Relaxed surfaces of MgB2 (P6/mmm)

Miller indices refer to the conventional cell with roughly a = 3.1 Å, c = 3.5 Å. A slab's termination, or an adsorbate's site, needn't be the most stable one. Unless it was free, the lattice is the bulk crystal's, which may come from another functional.

A (0001) slab with OH added as an adsorbate (24 B, 1 H, 12 Mg and 1 O atoms), relaxed in RPBE with the first 26 atoms held:
38
Lattice="3.0962 5.3627 0 -3.0962 5.3627 0 0 0 24.9924" pbc="T T F"
Mg 0 0 6.107
Mg 0 5.363 6.107
B 0 1.794 7.687
B 0 3.568 7.687
B -1.548 4.409 7.674
B 1.548 4.409 7.674
B -1.548 6.317 7.674
B 1.548 6.317 7.674
B 0 7.157 7.687
B 0 8.931 7.687
Mg 0 0 9.46
Mg -1.548 2.681 9.451
Mg 1.548 2.681 9.451
Mg 0 5.363 9.46
B 0 1.797 11.247
B 0 3.566 11.247
B -1.548 4.478 11.245
B 1.548 4.478 11.245
B -1.548 6.247 11.245
B 1.548 6.247 11.245
B 0 7.16 11.247
B 0 8.929 11.247
Mg 0 0 13.041
Mg -1.548 2.681 13.033
Mg 1.548 2.681 13.033
Mg 0 5.363 13.041
B 0 1.758 14.728
B 0 3.605 14.731
B -1.537 4.482 14.819
B 1.537 4.482 14.819
B -1.56 6.245 14.817
B 1.56 6.245 14.817
B 0 7.102 14.91
B 0 8.987 14.909
Mg -1.433 2.683 16.402
Mg 1.433 2.683 16.402
O 0 2.722 17.817
H 0 2.26 18.665

A (10-11) slab with OH added as an adsorbate (24 B, 1 H, 12 Mg and 1 O atoms), relaxed in RPBE with the first 18 atoms held:
38
Lattice="4.6443 4.4548 0 -4.6443 4.4548 0 0 0 21.4575" pbc="T T F"
B -3.096 5.107 6.072
B 0 5.107 6.072
B 3.096 5.107 6.072
Mg 0 2.678 6.223
Mg -1.548 7.133 6.223
Mg 1.548 7.133 6.223
B 0 0.208 6.416
B -1.548 4.662 6.416
B 1.548 4.662 6.416
B -1.548 3.631 8.042
B 1.548 3.631 8.042
B 0 8.085 8.042
Mg -3.096 5.665 8.461
Mg 0 5.665 8.461
Mg 3.096 5.665 8.461
B -3.096 3.18 8.718
B 0 3.18 8.718
B 3.096 3.18 8.718
B 0.003 2.107 10.231
B -1.548 6.539 10.219
B 1.545 6.562 10.231
Mg -1.548 4.083 10.534
Mg 1.544 4.058 10.475
Mg 0.004 8.513 10.475
B 1.532 1.625 10.898
B -1.548 1.651 10.905
B 0.016 6.079 10.897
B -3.088 5.04 12.457
B -0.009 5.04 12.456
B 3.096 4.965 12.495
Mg 0.027 2.523 12.749
Mg -1.548 6.999 12.662
Mg 1.522 6.978 12.749
B 0.013 0.132 12.832
B 1.535 4.588 12.831
B -1.549 4.589 13.002
O -1.547 3.355 14.004
H -1.551 3.603 14.942

A (10-13) slab with OH added as an adsorbate (28 B, 1 H, 14 Mg and 1 O atoms), relaxed in RPBE with the first 22 atoms held:
44
Lattice="6.1924 0 0 1.5481 8.7956 0 0 0 21.1885" pbc="T T F"
Mg 1.547 4.099 6.051
Mg 4.643 4.099 6.051
B 2.3 7.887 6.214
B 3.89 7.888 6.215
B 5.396 7.887 6.214
B 6.986 7.888 6.215
B 1.547 6.358 6.977
B 4.643 6.358 6.977
Mg 3.096 1.371 7.154
Mg 6.192 1.371 7.154
B 3.095 5.536 7.31
B 6.191 5.536 7.31
B 3.096 3.814 7.933
B 6.193 3.814 7.933
B 1.548 2.97 8.256
B 4.644 2.97 8.256
Mg 3.095 7.774 8.53
Mg 6.192 7.774 8.53
B 1.548 1.311 9.106
B 4.645 1.311 9.106
Mg 1.548 5.33 9.344
Mg 4.644 5.33 9.344
B 3.085 0.556 9.58
B 6.204 0.557 9.582
Mg 3.089 2.889 10.168
Mg 6.2 2.885 10.169
B 1.558 7.694 10.432
B 4.634 7.694 10.43
B 3.094 6.821 10.692
B 6.19 6.875 10.806
Mg 4.643 0.536 11.442
B 3.095 5.109 11.364
B 6.19 5.128 11.43
Mg 1.546 0.444 11.632
B 1.551 4.301 11.739
B 4.636 4.303 11.732
B 0.789 2.765 12.505
B 2.295 2.755 12.499
B 3.883 2.75 12.502
B 5.392 2.763 12.502
Mg 1.607 6.576 12.571
Mg 4.581 6.576 12.571
O 3.094 7.752 13.443
H 3.095 8.152 14.328

A (10-13) slab with OH added as an adsorbate (28 B, 1 H, 14 Mg and 1 O atoms), relaxed in RPBE with the first 22 atoms held:
44
Lattice="6.1924 0 0 1.5481 8.7956 0 0 0 21.1885" pbc="T T F"
Mg 1.547 4.099 6.051
Mg 4.643 4.099 6.051
B 2.3 7.887 6.214
B 3.89 7.888 6.215
B 5.396 7.887 6.214
B 6.986 7.888 6.215
B 1.547 6.358 6.977
B 4.643 6.358 6.977
Mg 3.096 1.371 7.154
Mg 6.192 1.371 7.154
B 3.095 5.536 7.31
B 6.191 5.536 7.31
B 3.096 3.814 7.933
B 6.193 3.814 7.933
B 1.548 2.97 8.256
B 4.644 2.97 8.256
Mg 3.095 7.774 8.53
Mg 6.192 7.774 8.53
B 1.548 1.311 9.106
B 4.645 1.311 9.106
Mg 1.548 5.33 9.344
Mg 4.644 5.33 9.344
B 6.192 0.543 9.578
B 3.097 0.555 9.599
Mg 3.097 2.87 10.169
Mg 6.192 2.874 10.16
B 1.548 7.662 10.348
B 4.644 7.731 10.45
B 3.085 6.848 10.721
B 6.201 6.849 10.723
B 3.091 5.142 11.375
B 6.198 5.137 11.381
Mg 1.477 0.483 11.638
Mg 4.712 0.482 11.637
B 1.556 4.321 11.724
B 4.636 4.311 11.719
B 0.798 2.826 12.479
B 2.301 2.785 12.486
B 3.893 2.786 12.485
B 5.397 2.826 12.478
Mg 1.548 6.613 12.55
Mg 4.644 6.523 12.554
O 1.545 8.565 13.077
H 6.189 0.223 13.935

A (0001) slab with N added as an adsorbate (24 B, 12 Mg and 1 N atoms), relaxed in RPBE with the first 26 atoms held:
37
Lattice="3.0962 5.3627 0 -3.0962 5.3627 0 0 0 24.9924" pbc="T T F"
Mg 0 0 6.107
Mg 0 5.363 6.107
B 0 1.794 7.687
B 0 3.568 7.687
B -1.548 4.409 7.674
B 1.548 4.409 7.674
B -1.548 6.317 7.674
B 1.548 6.317 7.674
B 0 7.157 7.687
B 0 8.931 7.687
Mg 0 0 9.46
Mg -1.548 2.681 9.451
Mg 1.548 2.681 9.451
Mg 0 5.363 9.46
B 0 1.797 11.247
B 0 3.566 11.247
B -1.548 4.478 11.245
B 1.548 4.478 11.245
B -1.548 6.247 11.245
B 1.548 6.247 11.245
B 0 7.16 11.247
B 0 8.929 11.247
Mg 0 0 13.041
Mg -1.548 2.681 13.033
Mg 1.548 2.681 13.033
Mg 0 5.363 13.041
B -1.611 4.426 14.89
B 1.614 4.426 14.89
B -1.426 6.106 14.923
B 1.429 6.106 14.923
B 0.001 7.107 14.869
B 0.001 8.876 14.862
B 0.001 4.193 15.099
B 0.002 1 15.809
Mg -1.538 2.702 16.463
Mg 1.544 2.699 16.464
N 0.001 1.586 17.067

A (0001) slab with N added as an adsorbate (24 B, 12 Mg and 1 N atoms), relaxed in RPBE with the first 26 atoms held:
37
Lattice="3.0962 5.3627 0 -3.0962 5.3627 0 0 0 24.9924" pbc="T T F"
Mg 0 0 6.107
Mg 0 5.363 6.107
B 0 1.794 7.687
B 0 3.568 7.687
B -1.548 4.409 7.674
B 1.548 4.409 7.674
B -1.548 6.317 7.674
B 1.548 6.317 7.674
B 0 7.157 7.687
B 0 8.931 7.687
Mg 0 0 9.46
Mg -1.548 2.681 9.451
Mg 1.548 2.681 9.451
Mg 0 5.363 9.46
B 0 1.797 11.247
B 0 3.566 11.247
B -1.548 4.478 11.245
B 1.548 4.478 11.245
B -1.548 6.247 11.245
B 1.548 6.247 11.245
B 0 7.16 11.247
B 0 8.929 11.247
Mg 0 0 13.041
Mg -1.548 2.681 13.033
Mg 1.548 2.681 13.033
Mg 0 5.363 13.041
B -1.597 4.537 14.769
B 1.606 4.511 14.791
B -1.488 6.214 14.807
B 1.474 6.183 14.79
B 0.014 7.163 14.753
B 0.009 8.928 14.769
B -0.051 1.543 15.232
B 0.005 3.812 15.184
N -0.065 2.678 16.198
Mg -1.237 7.849 16.637
Mg -1.801 3.418 16.866

A (0001) slab with N added as an adsorbate (24 B, 12 Mg and 1 N atoms), relaxed in RPBE with the first 26 atoms held:
37
Lattice="3.0962 5.3627 0 -3.0962 5.3627 0 0 0 24.9924" pbc="T T F"
Mg 0 0 6.107
Mg 0 5.363 6.107
B 0 1.794 7.687
B 0 3.568 7.687
B -1.548 4.409 7.674
B 1.548 4.409 7.674
B -1.548 6.317 7.674
B 1.548 6.317 7.674
B 0 7.157 7.687
B 0 8.931 7.687
Mg 0 0 9.46
Mg -1.548 2.681 9.451
Mg 1.548 2.681 9.451
Mg 0 5.363 9.46
B 0 1.797 11.247
B 0 3.566 11.247
B -1.548 4.478 11.245
B 1.548 4.478 11.245
B -1.548 6.247 11.245
B 1.548 6.247 11.245
B 0 7.16 11.247
B 0 8.929 11.247
Mg 0 0 13.041
Mg -1.548 2.681 13.033
Mg 1.548 2.681 13.033
Mg 0 5.363 13.041
B 1.544 4.368 14.724
B 0.01 7.17 14.82
B 0.004 8.925 14.827
B -1.613 4.455 14.874
B -1.39 6.207 14.945
B -0.012 4.05 15.047
B 1.257 6.03 15.229
B 0.315 0.96 15.757
N 2.195 6.303 16.381
Mg -1.555 2.871 16.637
Mg 1.631 2.926 16.593

A (0001) slab (24 B and 12 Mg atoms), relaxed in RPBE with the first 26 atoms held:
36
Lattice="3.0962 5.3627 0 -3.0962 5.3627 0 0 0 24.9924" pbc="T T F"
Mg 0 0 6.107
Mg 0 5.363 6.107
B 0 1.794 7.687
B 0 3.568 7.687
B -1.548 4.409 7.674
B 1.548 4.409 7.674
B -1.548 6.317 7.674
B 1.548 6.317 7.674
B 0 7.157 7.687
B 0 8.931 7.687
Mg 0 0 9.46
Mg -1.548 2.681 9.451
Mg 1.548 2.681 9.451
Mg 0 5.363 9.46
B 0 1.797 11.247
B 0 3.566 11.247
B -1.548 4.478 11.245
B 1.548 4.478 11.245
B -1.548 6.247 11.245
B 1.548 6.247 11.245
B 0 7.16 11.247
B 0 8.929 11.247
Mg 0 0 13.041
Mg -1.548 2.681 13.033
Mg 1.548 2.681 13.033
Mg 0 5.363 13.041
B 0.001 1.746 14.818
B -0.002 3.626 14.819
B -1.549 4.488 14.806
B 1.547 4.488 14.809
B -1.548 6.245 14.808
B 1.547 6.245 14.81
B -0.002 7.109 14.817
B 0 8.989 14.818
Mg -1.55 2.693 16.388
Mg 1.548 2.687 16.387

A (10-11) slab with N added as an adsorbate (24 B, 12 Mg and 1 N atoms), relaxed in RPBE with the first 18 atoms held:
37
Lattice="4.6443 4.4548 0 -4.6443 4.4548 0 0 0 21.4575" pbc="T T F"
B -3.096 5.107 6.072
B 0 5.107 6.072
B 3.096 5.107 6.072
Mg 0 2.678 6.223
Mg -1.548 7.133 6.223
Mg 1.548 7.133 6.223
B 0 0.208 6.416
B -1.548 4.662 6.416
B 1.548 4.662 6.416
B -1.548 3.631 8.042
B 1.548 3.631 8.042
B 0 8.085 8.042
Mg -3.096 5.665 8.461
Mg 0 5.665 8.461
Mg 3.096 5.665 8.461
B -3.096 3.18 8.718
B 0 3.18 8.718
B 3.096 3.18 8.718
B 0 2.085 10.218
B -1.539 6.555 10.227
B 1.539 6.555 10.227
Mg -1.564 4.042 10.475
Mg 1.564 4.042 10.475
Mg 0 8.529 10.559
B -1.564 1.611 10.911
B 1.564 1.611 10.911
B 0 6.075 10.889
B 0 4.945 12.417
B -3.059 5.138 12.48
B 3.059 5.138 12.48
Mg 0 2.522 12.65
B -1.552 4.631 12.796
B 1.552 4.631 12.796
Mg -1.565 6.989 12.941
Mg 1.565 6.989 12.941
B 0 0.117 13.169
N 0 7.84 13.871

A (10-11) slab with N added as an adsorbate (24 B, 12 Mg and 1 N atoms), relaxed in RPBE with the first 18 atoms held:
37
Lattice="4.6443 4.4548 0 -4.6443 4.4548 0 0 0 21.4575" pbc="T T F"
B -3.096 5.107 6.072
B 0 5.107 6.072
B 3.096 5.107 6.072
Mg 0 2.678 6.223
Mg -1.548 7.133 6.223
Mg 1.548 7.133 6.223
B 0 0.208 6.416
B -1.548 4.662 6.416
B 1.548 4.662 6.416
B -1.548 3.631 8.042
B 1.548 3.631 8.042
B 0 8.085 8.042
Mg -3.096 5.665 8.461
Mg 0 5.665 8.461
Mg 3.096 5.665 8.461
B -3.096 3.18 8.718
B 0 3.18 8.718
B 3.096 3.18 8.718
B 0.003 2.094 10.219
B 1.555 6.564 10.224
B -1.547 6.553 10.251
Mg 1.541 4.049 10.465
Mg -1.553 4.084 10.534
Mg 0.001 8.519 10.458
B 1.548 1.618 10.923
B -1.546 1.659 10.903
B 0.008 6.079 10.912
B 0.124 5.011 12.397
B 3.159 5.049 12.508
B -3.104 5.07 12.522
Mg 0.078 2.522 12.693
Mg 1.552 6.991 12.692
B 0.021 0.084 12.849
B 1.606 4.591 12.816
Mg -1.468 7.147 12.751
B -1.39 4.693 13.099
N -2.238 5.549 13.762

A (10-13) slab with N added as an adsorbate (28 B, 14 Mg and 1 N atoms), relaxed in RPBE with the first 22 atoms held:
43
Lattice="6.1924 0 0 1.5481 8.7956 0 0 0 21.1885" pbc="T T F"
Mg 1.547 4.099 6.051
Mg 4.643 4.099 6.051
B 2.3 7.887 6.214
B 3.89 7.888 6.215
B 5.396 7.887 6.214
B 6.986 7.888 6.215
B 1.547 6.358 6.977
B 4.643 6.358 6.977
Mg 3.096 1.371 7.154
Mg 6.192 1.371 7.154
B 3.095 5.536 7.31
B 6.191 5.536 7.31
B 3.096 3.814 7.933
B 6.193 3.814 7.933
B 1.548 2.97 8.256
B 4.644 2.97 8.256
Mg 3.095 7.774 8.53
Mg 6.192 7.774 8.53
B 1.548 1.311 9.106
B 4.645 1.311 9.106
Mg 1.548 5.33 9.344
Mg 4.644 5.33 9.344
B 6.195 0.545 9.565
B 3.091 0.563 9.609
Mg 6.193 2.888 10.19
Mg 3.094 2.871 10.361
B 1.553 7.706 10.414
B 4.638 7.704 10.421
B 6.188 6.89 10.741
B 3.1 6.836 10.75
B 6.192 5.195 11.289
B 3.097 5.069 11.368
Mg 1.515 0.462 11.535
Mg 4.679 0.47 11.53
B 1.497 4.311 11.619
B 4.694 4.311 11.623
B 0.865 2.839 12.381
B 5.331 2.841 12.383
Mg 1.552 6.511 12.603
Mg 4.64 6.513 12.605
B 1.993 2.43 13.435
B 4.203 2.431 13.436
N 3.098 2.315 14.193

A (10-13) slab with N added as an adsorbate (28 B, 14 Mg and 1 N atoms), relaxed in RPBE with the first 22 atoms held:
43
Lattice="6.1924 0 0 1.5481 8.7956 0 0 0 21.1885" pbc="T T F"
Mg 1.547 4.099 6.051
Mg 4.643 4.099 6.051
B 2.3 7.887 6.214
B 3.89 7.888 6.215
B 5.396 7.887 6.214
B 6.986 7.888 6.215
B 1.547 6.358 6.977
B 4.643 6.358 6.977
Mg 3.096 1.371 7.154
Mg 6.192 1.371 7.154
B 3.095 5.536 7.31
B 6.191 5.536 7.31
B 3.096 3.814 7.933
B 6.193 3.814 7.933
B 1.548 2.97 8.256
B 4.644 2.97 8.256
Mg 3.095 7.774 8.53
Mg 6.192 7.774 8.53
B 1.548 1.311 9.106
B 4.645 1.311 9.106
Mg 1.548 5.33 9.344
Mg 4.644 5.33 9.344
B 6.193 0.541 9.584
B 3.102 0.558 9.593
Mg 3.071 2.9 10.235
Mg 6.207 2.889 10.169
B 1.535 7.668 10.4
B 4.653 7.691 10.42
B 6.178 6.842 10.735
B 3.108 6.822 10.751
B 6.202 5.133 11.317
B 3.116 5.128 11.357
Mg 1.52 0.303 11.465
Mg 4.66 0.494 11.529
B 1.572 4.321 11.629
B 4.669 4.309 11.687
B 4.215 2.776 12.445
B 1.118 2.858 12.456
B 5.71 2.889 12.538
Mg 1.533 6.471 12.625
Mg 4.664 6.535 12.624
B 2.77 2.285 12.847
N 1.684 1.534 13.093

A (10-13) slab (28 B and 14 Mg atoms), relaxed in RPBE with the first 22 atoms held:
42
Lattice="6.1924 0 0 1.5481 8.7956 0 0 0 21.1885" pbc="T T F"
Mg 1.547 4.099 6.051
Mg 4.643 4.099 6.051
B 2.3 7.887 6.214
B 3.89 7.888 6.215
B 5.396 7.887 6.214
B 6.986 7.888 6.215
B 1.547 6.358 6.977
B 4.643 6.358 6.977
Mg 3.096 1.371 7.154
Mg 6.192 1.371 7.154
B 3.095 5.536 7.31
B 6.191 5.536 7.31
B 3.096 3.814 7.933
B 6.193 3.814 7.933
B 1.548 2.97 8.256
B 4.644 2.97 8.256
Mg 3.095 7.774 8.53
Mg 6.192 7.774 8.53
B 1.548 1.311 9.106
B 4.645 1.311 9.106
Mg 1.548 5.33 9.344
Mg 4.644 5.33 9.344
B 3.097 0.556 9.584
B 6.194 0.556 9.585
Mg 3.096 2.887 10.16
Mg 6.192 2.887 10.162
B 1.548 7.693 10.437
B 4.645 7.692 10.438
B 3.096 6.848 10.76
B 6.192 6.849 10.759
B 3.097 5.126 11.379
B 6.193 5.126 11.377
Mg 1.548 0.491 11.546
Mg 4.645 0.494 11.544
B 1.548 4.304 11.709
B 4.646 4.304 11.71
B 0.796 2.769 12.481
B 2.304 2.767 12.48
B 3.893 2.774 12.478
B 5.399 2.773 12.477
Mg 1.549 6.565 12.645
Mg 4.645 6.567 12.647
